Relaxed structures from a DFT study of rock-salt MgO with 2 Be for Mg in 16 formula units; one quasi-random cell, (001) film at -2% biaxial strain

They can include metastable forms, forms that only their symmetry keeps from distorting, and reference structures, such as a clean host or a free molecule. Many lattices were held, and may come from another functional. Learned potentials proposed many of the starting structures, and made any amorphous part.

A crystal, started in the rock salt structure (2 Be, 14 Mg and 16 O atoms), loosely relaxed in PBEsol while clamped as a (001) film:
32
Lattice="4.1434 4.0813 4.2235 4.0819 4.1156 -4.2596 -4.1483 4.1204 -4.2644" pbc="T T T"
Mg -0.061 6.238 -6.424
O 2.064 8.21 -4.468
Mg 2.061 10.287 -4.382
O -2.027 4.266 -4.321
O -0.153 6.154 -4.251
Mg 2.054 6.161 -4.261
Mg -4.081 4.181 -4.241
Be -1.781 5.799 -3.866
O 2.066 10.284 -2.353
O -2.011 6.161 -2.298
O 4.107 4.122 -2.158
Mg 4.166 6.139 -2.219
O 2.054 6.205 -2.198
O 0.023 8.241 -2.214
O 4.145 8.249 -2.201
Mg 2.083 8.284 -2.182
Mg 0.09 2.056 -2.114
O -2.03 2.233 -2.126
O -0.117 4.107 -2.134
Mg 2.073 4.093 -2.111
Mg 0.026 6.192 -2.135
Be -1.763 3.841 -1.824
Mg 4.099 4.12 -0.091
O 0.044 6.199 -0.078
O 4.151 6.184 -0.093
Mg 4.157 8.189 -0.085
O 6.182 8.235 -0.11
O 0.02 2.069 -0.028
Mg 0.109 4.089 -0.011
O 2.09 4.223 -0.039
Mg 2.101 6.246 -0.045
Mg 2.121 4.129 2.016

A crystal, started in the rock salt structure (2 Be, 14 Mg and 16 O atoms), relaxed in PBEsol while clamped as a (001) film:
32
Lattice="4.1144 4.083 4.2228 4.1109 4.1139 -4.2589 -4.1192 4.1187 -4.2637" pbc="T T T"
O 2.006 6.356 -6.358
O 0.122 8.229 -6.368
Be 1.765 7.968 -6.062
O 1.999 8.215 -4.441
O -2.044 4.269 -4.291
O 4.086 6.19 -4.259
Mg 0.012 4.114 -4.224
O -0.174 6.164 -4.225
Mg 2.05 6.17 -4.236
Be -1.794 5.798 -3.835
O -2.043 6.162 -2.271
O 2.061 6.215 -2.171
Mg 4.139 6.188 -2.194
O 4.114 8.247 -2.184
Mg 2.053 8.291 -2.154
Mg 4.035 10.263 -2.179
Mg 0.042 2.128 -2.086
O 0.03 4.137 -2.137
Mg 2.065 4.1 -2.083
Mg 0.008 6.159 -2.108
Mg 0.046 4.098 -0.064
O -0.001 6.21 -0.053
O 4.106 6.191 -0.066
Mg 6.167 6.174 -0.094
O 6.172 8.243 -0.087
Mg 0.028 0.071 -0.006
Mg 4.035 4.13 0.019
O 2.058 4.234 -0.011
Mg 2.058 6.256 -0.018
O 6.176 6.172 1.936
Mg 2.052 4.136 2.043
O 4.112 4.139 2.09

A crystal, started in the rock salt structure (2 Be, 14 Mg and 16 O atoms), relaxed in r2SCAN+rVV10 while clamped as a (001) film:
32
Lattice="4.0952 4.0613 4.1979 4.0918 4.0944 -4.236 -4.0994 4.0986 -4.2402" pbc="T T T"
O 1.994 6.321 -6.323
O 0.117 8.188 -6.333
Be 1.739 7.911 -6.015
O 1.987 8.174 -4.414
O -2.032 4.248 -4.271
Mg 0.017 4.092 -4.204
O -0.164 6.133 -4.202
Mg 2.039 6.137 -4.21
O 4.057 6.162 -4.238
Be -1.77 5.756 -3.802
O -2.031 6.14 -2.259
O 2.053 6.186 -2.159
Mg 4.12 6.16 -2.186
O 4.095 8.206 -2.174
Mg 4.013 10.209 -2.173
Mg 0.043 2.12 -2.076
O 0.038 4.119 -2.129
Mg 2.057 4.081 -2.073
Mg 0.012 6.131 -2.095
Mg 2.044 8.251 -2.148
Mg 0.047 4.077 -0.067
Mg 6.139 6.144 -0.098
O 0 6.18 -0.054
O 4.088 6.16 -0.068
O 6.145 8.2 -0.089
Mg 0.028 0.073 -0.01
Mg 4.013 4.112 0.021
O 2.049 4.218 -0.013
Mg 2.049 6.226 -0.022
O 6.147 6.14 1.921
Mg 2.042 4.117 2.03
O 4.093 4.12 2.076

A crystal, started in the rock salt structure (2 Be, 14 Mg and 16 O atoms), relaxed in LDA while clamped as a (001) film:
32
Lattice="4.0599 4.0365 4.1713 4.0565 4.0636 -4.2038 -4.065 4.0688 -4.209" pbc="T T T"
Mg -0.072 6.109 -6.315
O 1.986 6.273 -6.276
O 0.124 8.131 -6.288
Be 1.775 7.891 -6
O 1.98 8.117 -4.376
Mg 0.005 4.068 -4.171
O 2.03 4.108 -4.247
O -2.019 4.215 -4.233
O -0.168 6.094 -4.175
Mg 2.022 6.097 -4.184
O 4.046 6.114 -4.201
Be -1.796 5.749 -3.805
O -2.019 6.085 -2.236
Mg 4.083 6.112 -2.159
Mg 0.038 2.097 -2.061
O 0.009 4.087 -2.108
Mg 2.035 4.052 -2.059
Mg 0.002 6.087 -2.084
O 2.032 6.136 -2.141
O 4.059 8.147 -2.149
Mg 2.025 8.19 -2.127
Mg 0.041 4.051 -0.057
O 4.052 6.116 -0.06
Mg 6.086 6.101 -0.089
Mg 0.028 0.066 -0.002
Mg 3.989 4.079 0.014
O 2.03 4.173 -0.01
O -0.001 6.134 -0.047
Mg 2.029 6.18 -0.015
O 6.093 6.1 1.922
Mg 2.025 4.088 2.023
O 4.057 4.087 2.066
